Relaxed surfaces of PdNi2Pt6 (P-31m)

Miller indices refer to the conventional cell with roughly a = 4.8 Å, c = 6.6 Å. A slab's termination, or an adsorbate's site, needn't be the most stable one. Unless it was free, the lattice is the bulk crystal's, which may come from another functional.

A (0001) slab (4 Ni, 2 Pd and 12 Pt atoms), relaxed in r2SCAN:
18
Lattice="4.7539 0 0 -2.3769 4.117 0 0 0 25.2226" pbc="T T F"
Pt 1.622 0 7.166
Pt -0.811 1.405 7.166
Pt 1.566 2.712 7.166
Pd 0 0 9.299
Ni 2.377 1.372 9.289
Ni 0 2.745 9.289
Pt 3.14 0 11.42
Pt 0.807 1.397 11.42
Pt -1.57 2.719 11.42
Pt 1.614 0 13.802
Pt -0.807 1.397 13.802
Pt 1.57 2.719 13.802
Pd 0 0 15.924
Ni 2.377 1.372 15.933
Ni 0 2.745 15.933
Pt 3.132 0 18.057
Pt 0.811 1.405 18.057
Pt -1.566 2.712 18.057
